Relaxed structures: amorphous Si66Al34 oxynitride with 7% N

A learned potential made each cell by melting and quenching, and DFT then relaxed it at 0 K.

A cell of the glass, with its volume free (Al12N4O58Si23), relaxed in r2SCAN+rVV10:
97
Lattice="10.6682 0 0 0 10.6682 0 0 0 10.6682" pbc="T T T"
O 1.553 3.794 0.078
O 1.104 0.424 0.489
O 9.235 10.176 0.454
O 7.492 8.178 0.572
O 0.483 8.463 0.733
Al 1.729 2.054 0.816
O 9.692 3.821 0.832
N 2.949 6.313 0.754
Al 1.406 5.305 1.047
Si 0.071 10.013 0.997
O 6.202 2.226 1.125
Al 3.654 10.597 1.646
O 3.266 1.723 1.705
O 5.393 7.09 1.78
Si 7.014 7.545 1.976
Si 3.972 6.487 2.052
Al 4.973 2.032 2.281
Si 10.284 3.668 2.323
O 7.825 6.215 2.314
O 2.743 9.256 2.275
N 0.474 2.184 2.472
O 0.691 4.902 2.552
O 5.029 0.268 2.736
O 0.125 10.036 2.708
O 7.086 8.742 3.011
O 5.094 3.554 3.103
Si 1.632 9.332 3.422
N 3.452 5.769 3.474
Si 0.428 0.954 3.584
O 9.137 3.846 3.552
Al 8.398 5.56 3.793
Al 5.925 9.757 3.757
Si 4.11 4.301 4.078
O 1.728 0.128 4.174
O 1.485 7.935 4.154
O 4.809 8.567 4.419
O 9.568 6.579 4.547
O 2.998 3.268 4.671
Al 2.299 6.536 4.761
O 10.117 1.182 4.906
O 7.088 5.524 4.948
O 6.622 0.034 4.982
Al 9.198 2.814 5.108
O 7.564 2.411 5.422
O 4.801 4.676 5.581
O 9.906 8.954 5.723
O 4.935 1.951 5.766
Si 6.454 1.328 5.875
Si 9.618 7.397 5.908
Si 4.253 8.477 5.897
O 10.165 3.913 6.043
O 1.894 5.249 6
O 3.101 9.571 6.042
Si 3.461 2.516 6.056
O 3.448 7.029 6.085
Si 6.293 5.106 6.227
O 2.333 1.443 6.354
Al 10.155 10.501 6.445
Si 0.455 4.939 6.794
O 10.619 6.499 6.923
O 8.277 7.25 6.876
Al 3.574 5.361 6.986
Si 2.426 10.64 7.037
O 5.372 8.535 7.086
O 7.196 4.238 7.232
O 6.507 0.914 7.436
O 3.364 3.541 7.372
O 5.373 5.978 7.387
O 0.927 10.288 7.375
O 9.043 0.554 7.51
O 3.544 0.077 8.187
Si 5.554 7.425 8.232
O 0.811 4.347 8.309
Si 7.727 0.515 8.401
Si 8.457 7.031 8.468
Si 7.936 4.086 8.669
O 3.117 5.413 8.83
O 9.236 3.196 8.859
Al 2.371 3.667 8.983
O 8.794 5.506 8.959
O 6.931 7.202 8.973
O 7.5 9.723 9.096
O 1.745 7.636 9.296
O 4.4 7.565 9.344
O 5.043 1.975 9.437
N 9.494 8.04 9.371
Si 3.826 0.915 9.52
O 7.609 1.446 9.714
O 2.563 1.992 9.672
O 6.762 3.897 9.763
Si 3.06 6.783 9.757
Al 10.227 4.311 9.858
Si 0.301 7.555 10.064
Si 6.402 2.368 10.24
Si 8.387 9.072 10.273
O 0.24 5.978 10.528
O 4.038 10.482 10.658

A cell of the glass, with its volume free (Al13N5O60Si24), relaxed in r2SCAN+rVV10:
102
Lattice="11.2697 0 0 0 11.2697 0 0 0 11.2697" pbc="T T T"
Al 0.472 7.739 0.073
O 7.471 7.716 0.096
Si 6.186 4.63 0.19
O 2.018 8.482 0.251
Si 11.136 10.351 0.337
O 10.032 0.206 0.397
Si 8.736 3.021 0.513
O 7.332 10.266 0.605
O 7.87 1.565 0.73
O 7.634 4.18 0.798
Si 6.641 0.443 0.858
O 0.46 4.288 0.878
Si 3.87 6.376 0.982
O 5.198 5.448 1.187
Si 7.661 8.826 1.262
O 3.041 10.487 1.519
O 4.308 7.795 1.647
O 2.539 5.831 1.669
Al 9.353 0.897 1.779
N 9.787 2.675 1.829
O 0.013 7.298 1.79
O 9.079 8.67 1.981
N 0.222 10.038 2.041
Si 11.232 3.425 2.139
N 5.923 0.536 2.417
O 6.622 8.576 2.484
Si 10.579 8.685 2.538
Al 1.089 6.072 2.581
Al 4.258 11.147 2.68
O 1.103 2.505 2.836
Al 1.745 10.44 2.9
O 8.524 0.027 2.991
Si 5.175 8.127 2.96
O 11.126 4.76 3.19
O 2.768 0.638 3.41
O 4.402 9.464 3.642
Si 7.141 0.496 3.68
Si 1.998 1.954 4.107
O 1.307 6.816 4.117
O 5.156 6.993 4.076
O 10.628 8.586 4.15
O 7.509 1.915 4.406
O 2.011 9.668 4.44
O 3.138 2.857 4.687
Si 10.595 4.763 4.814
O 6.575 10.749 4.786
O 9.399 3.696 4.916
Si 0.123 7.441 5.014
Si 3.427 9.352 5.113
O 0.937 1.399 5.186
O 10.206 6.294 5.177
Si 8.64 2.363 5.495
O 0.624 4.409 5.637
Si 4.649 6.622 5.601
O 3.837 5.277 5.704
O 9.714 1.152 5.772
N 3.438 7.856 5.947
O 4.235 10.479 5.961
Al 3.686 3.622 6.146
Si 5.867 10.644 6.243
Si 11.208 1.248 6.468
O 0.759 7.911 6.45
O 5.902 6.692 6.589
O 5.186 3.129 6.806
O 7.849 2.74 6.854
Si 2.187 7.372 7.034
O 6.48 9.398 6.989
O 6.126 0.713 7.052
O 11.011 2.675 7.339
Al 0.878 4.237 7.328
Si 6.378 2.272 7.389
O 2.433 3.332 7.433
O 0.627 0.175 7.46
Al 6.66 7.837 7.603
O 1.821 5.871 7.668
O 7.963 7.268 8.648
O 2.772 7.814 8.562
O 11.132 4.314 8.918
O 6.45 2.339 9.013
O 10.088 1.112 9.106
Si 10.57 2.661 9.099
Al 2.534 2.886 9.133
Al 0.463 0.443 9.204
O 5.718 7.904 9.252
Al 2.364 6.181 9.435
O 3.825 1.86 9.482
O 0.949 2.201 9.611
Al 4.081 8.258 9.716
O 2.359 4.452 9.94
Si 7.036 7.094 9.942
Si 5.28 2.052 10.086
O 6.542 5.574 10.195
O 0.802 6.393 10.321
O 3.861 9.837 10.321
O 9.548 3.229 10.391
Al 0.647 4.641 10.489
O 3.703 6.694 10.613
N 1.215 10.865 10.664
O 5.588 0.73 10.97
O 10.589 8.954 10.973
O 5.326 3.329 11.086
Si 2.553 9.986 11.239

A cell of the glass, with its volume free (Al12N4O60Si24), relaxed in r2SCAN+rVV10:
100
Lattice="11.225 0 0 0 11.225 0 0 0 11.225" pbc="T T T"
O 8.469 4.807 0.102
Si 8.74 6.409 0.154
Si 1.578 0.982 0.457
Al 0.374 3.552 0.582
O 5.167 7.85 0.624
O 5.029 2.46 0.674
O 0.88 5.192 0.784
O 3.393 4.507 1.03
Si 4.447 0.963 1.073
O 5.894 5.287 1.09
O 0.157 0.86 1.169
Si 4.849 3.898 1.374
O 2.596 7.144 1.386
O 2.871 1.14 1.467
Si 2.246 5.615 1.469
O 9.116 6.84 1.687
Al 4.067 7.886 1.935
O 5.336 0.346 2.282
O 0.683 3.093 2.316
O 3.84 9.427 2.622
Al 0.007 1.473 2.772
Si 5.949 5.52 2.863
N 5.353 3.902 2.993
O 2.286 5.29 3.214
N 4.735 6.635 3.187
Si 8.884 6.625 3.283
O 7.429 5.872 3.376
Si 4.733 10.491 3.367
Al 1.543 3.697 3.722
O 1.178 0.714 3.768
O 9.898 1.852 3.781
O 10.069 5.762 3.971
O 8.805 8.035 4.121
Si 3.529 6.051 4.21
O 9.657 10.563 4.188
O 3.835 0.196 4.339
O 2.877 2.577 4.284
O 5.842 9.786 4.366
Al 4.47 3.38 4.491
Si 2.443 0.946 4.685
Si 9.436 0.815 4.892
O 0.476 3.922 5.018
Si 9.63 9.162 4.951
O 2.959 7.275 5.068
O 7.885 0.979 5.205
O 3.945 4.864 5.195
Si 10.839 5.228 5.334
O 11.102 8.658 5.34
O 5.568 2.729 5.702
O 0.664 6.325 5.918
Si 5.689 9.671 5.995
Al 6.528 1.264 6.114
N 2.136 0.568 6.278
O 4.151 9.13 6.339
O 10.247 0.794 6.369
O 9.724 4.928 6.44
O 9.03 9.505 6.468
O 7.183 4.676 6.649
Si 3.225 7.721 6.611
Si 0.504 7.805 6.58
O 5.576 11.167 6.566
O 6.606 8.701 6.837
Al 2.842 10.276 6.922
Si 6.07 3.62 7.052
N 1.884 8.642 7.129
Al 0.641 1.067 7.187
Si 8.519 5.197 7.456
O 6.923 2.275 7.593
O 3.771 6.626 7.589
Al 8.122 8.385 7.584
O 8.237 6.713 7.81
O 10.773 7.496 7.849
Al 9.676 10.686 7.797
O 4.91 4.037 7.975
O 0.203 10.857 8.226
O 1.031 2.358 8.272
O 8.399 0.404 8.49
Al 3.963 5.296 8.706
O 3.295 10.508 8.655
O 8.805 4.293 8.767
O 9.192 9.13 8.89
Si 7.253 1.379 8.988
O 5.825 0.639 9.146
O 2.57 4.365 9.229
O 3.482 1.835 9.264
Si 2.171 2.822 9.296
Si 10.417 8.063 9.34
Al 1.397 10.059 9.325
Si 4.233 0.423 9.476
O 0.493 8.744 9.947
O 4.99 5.906 9.966
O 7.725 2.419 10.144
Si 8.847 3.638 10.253
O 9.866 6.93 10.351
O 1.793 11.108 10.597
O 10.261 3.146 10.799
O 1.585 2.514 10.894
O 7.335 7.022 10.859
O 4.44 11.209 11.025
Si 5.796 6.602 11.117

A cell of the glass, with its volume free (Al13N5O62Si25), relaxed in r2SCAN+rVV10:
105
Lattice="11.1731 0 0 0 11.1731 0 0 0 11.1731" pbc="T T T"
O 5.109 2.857 0.063
O 8.488 8.407 0.332
Si 2.462 10.392 0.376
Si 9.732 7.384 0.476
O 1.965 0.635 1.022
N 6.902 4.648 1.133
O 11.012 8.157 1.079
Si 5.267 10.997 1.123
O 0.56 4.38 1.341
Si 2.139 4.684 1.306
Al 7.852 9.605 1.312
O 8.523 0.103 1.351
Si 10.787 3.081 1.35
O 2.977 3.228 1.512
O 9.283 6.169 1.469
O 2.283 9.252 1.526
O 9.324 3.559 1.797
Si 8.414 4.893 1.92
O 6.107 9.765 1.884
O 4.817 0.875 2.176
Si 0.786 8.921 2.177
Si 1.085 0.689 2.415
O 0.051 1.944 2.399
O 2.431 5.744 2.423
N 0.123 10.464 2.543
Si 6.137 4.77 2.636
Al 3.932 2.226 2.844
O 5.206 6.049 2.799
Al 9.52 10.792 2.88
O 8.304 9.379 3.026
O 5.345 3.423 3.149
O 7.634 5.013 3.373
O 0.961 7.96 3.425
O 2.254 1.152 3.488
Al 6.646 9.337 3.646
Al 1.761 6.513 3.82
O 9.35 0.386 4.367
Al 4.885 6.404 4.44
O 5.926 7.885 4.603
O 4.168 1.957 4.658
O 3.246 6.782 4.894
O 6.103 10.247 5.029
Al 2.924 0.802 5.127
Al 5.433 3.128 5.056
O 7.072 2.648 5.29
O 5.024 4.863 5.321
O 1.102 5.719 5.258
O 2.775 10.286 5.36
Si 9.863 0.169 5.862
Si 5.766 8.935 5.932
O 0.27 0.501 6.052
O 9.397 3.762 6.312
Si 2.185 6.395 6.262
Si 8.184 2.625 6.416
O 9.59 9.824 6.426
O 1.78 7.97 6.529
O 4.351 8.732 6.639
Si 2.798 9.239 6.567
O 8.942 1.214 6.717
O 2.808 1.325 6.93
O 0.77 3.097 6.974
Al 4.511 4.884 7.032
O 6.882 8.574 7.011
O 4.706 3.097 7.11
Al 1.051 1.42 7.282
Si 10.638 3.87 7.349
N 2.905 5.6 7.549
O 5.75 5.934 7.592
O 9.445 7.398 7.704
O 7.448 2.988 7.83
Si 9.678 9.019 7.825
Si 3.884 2.025 8.009
O 10.915 5.308 8.035
O 2.449 9.848 8.039
O 11.078 9.282 8.53
O 4.842 0.844 8.648
Si 7.043 8.732 8.614
O 9.915 2.973 8.745
Si 9.746 6.202 8.753
O 8.454 9.478 8.813
O 0.61 1.1 8.902
O 8.568 5.106 9.012
Si 8.29 3.508 9.088
Si 1.405 9.083 9.065
O 5.833 9.674 9.122
Si 5.804 6.206 9.166
O 3.119 2.673 9.264
Al 2.826 6.228 9.316
O 6.95 7.34 9.419
O 1.753 7.569 9.442
Si 10.544 1.654 9.69
O 6.116 4.716 9.759
O 4.42 6.68 9.811
Si 5.165 10.94 9.785
O 9.349 0.639 9.937
O 10.148 6.777 10.204
O 1.491 10.043 10.355
N 7.766 2.781 10.515
Al 3.486 3.255 10.848
O 2.642 4.891 10.883
O 6.379 0.235 11.002
Al 8.088 1.047 11.032
Si 6.436 3.729 10.997
O 10.901 2.439 11.054
N 4.115 10.594 11.096

A cell of the glass, with its volume free (Al13N5O60Si24), relaxed in r2SCAN+rVV10:
102
Lattice="11.0398 0 0 0 11.0398 0 0 0 11.0398" pbc="T T T"
Si 0.584 2.217 0.044
O 10.021 2.094 0.212
Si 2.985 0.655 0.36
O 7.378 4.996 0.42
Si 9.392 0.655 0.52
O 1.078 3.668 0.552
Al 9.929 8.7 0.627
O 8.153 8.857 0.674
O 7.842 0.972 0.768
N 1.321 0.868 0.867
Al 6.119 3.877 0.876
O 0.904 6.321 0.892
Al 5.018 7.054 0.996
O 0.703 9.266 1.142
O 3.375 7.57 1.432
Al 1.588 7.728 1.495
O 3.79 0.771 1.725
O 5.141 5.219 1.792
O 10.007 0.052 1.918
Si 0.569 10.773 1.882
O 6.06 2.358 1.972
Si 7.014 0.935 2.132
O 6.168 10.586 2.075
O 9.927 7.841 2.216
O 5.425 8.081 2.68
Al 4.528 1.852 2.751
Al 3.666 7.801 3.216
Si 6.335 9.371 3.187
O 3.9 3.494 3.275
O 1.744 7.965 3.252
Si 4.701 4.992 3.385
O 7.95 6.341 3.399
Si 8.906 7.686 3.444
O 7.863 8.961 3.426
O 7.595 1.026 3.619
N 0.984 10.727 3.571
O 3.823 6.207 3.89
O 3.352 9.464 4.073
O 1.744 2.329 4.204
O 8.506 3.86 4.237
O 6.036 4.72 4.234
Si 1.638 9.284 4.19
Si 7.602 5.153 4.439
N 4.225 1.278 4.494
Si 0.764 1.095 4.642
Si 3.237 2.697 4.686
N 5.837 10.093 4.67
O 10.353 1.697 4.767
O 9.557 7.686 4.927
Si 4.274 10.65 4.92
Al 7.05 0.367 5.154
Al 9.185 2.791 5.4
O 1.158 8.812 5.625
O 3.462 3.808 5.755
O 7.754 5.703 6.007
O 1.318 0.584 6.074
O 8.017 1.582 6.08
O 3.603 10.376 6.361
Al 8.886 7.625 6.516
O 9.242 3.711 6.911
O 7.328 8.307 6.874
O 6.911 10.873 7.063
Si 0.679 8.61 7.16
Si 2.31 10.949 7.153
Al 3.94 4.082 7.392
Si 8.402 4.987 7.385
O 10.067 8.859 7.353
Si 8.056 0.972 7.625
O 5.33 3.059 7.671
O 9.32 6.328 7.759
O 0.911 7.189 7.808
Si 6.651 9.398 7.795
O 1.46 9.812 7.947
O 4.189 5.677 8.031
O 9.36 0.217 8.066
O 2.919 0.954 8.162
O 2.599 3.541 8.313
O 5.207 9.323 8.414
O 7.427 1.905 8.748
N 7.291 4.67 8.668
Si 6.392 3.168 8.853
Al 10.675 6.717 8.922
Al 9.594 9.734 8.964
Si 2.431 2.191 9.074
O 7.651 9.499 9.188
O 0.874 2.002 9.501
Si 3.77 6.151 9.484
O 0.089 5.283 9.726
O 3.346 7.679 9.664
O 7.538 7.082 9.823
O 10.181 8.159 9.908
Al 4.26 9.112 9.86
Si 6.925 5.615 10.042
O 5.773 3.238 10.344
O 2.75 5.268 10.378
O 5.258 6.038 10.405
O 3.259 1.968 10.47
Si 7.232 8.517 10.5
O 3.361 10.337 10.642
O 9.811 10.484 10.577
Si 1.192 5.138 10.882
O 5.65 8.515 10.979
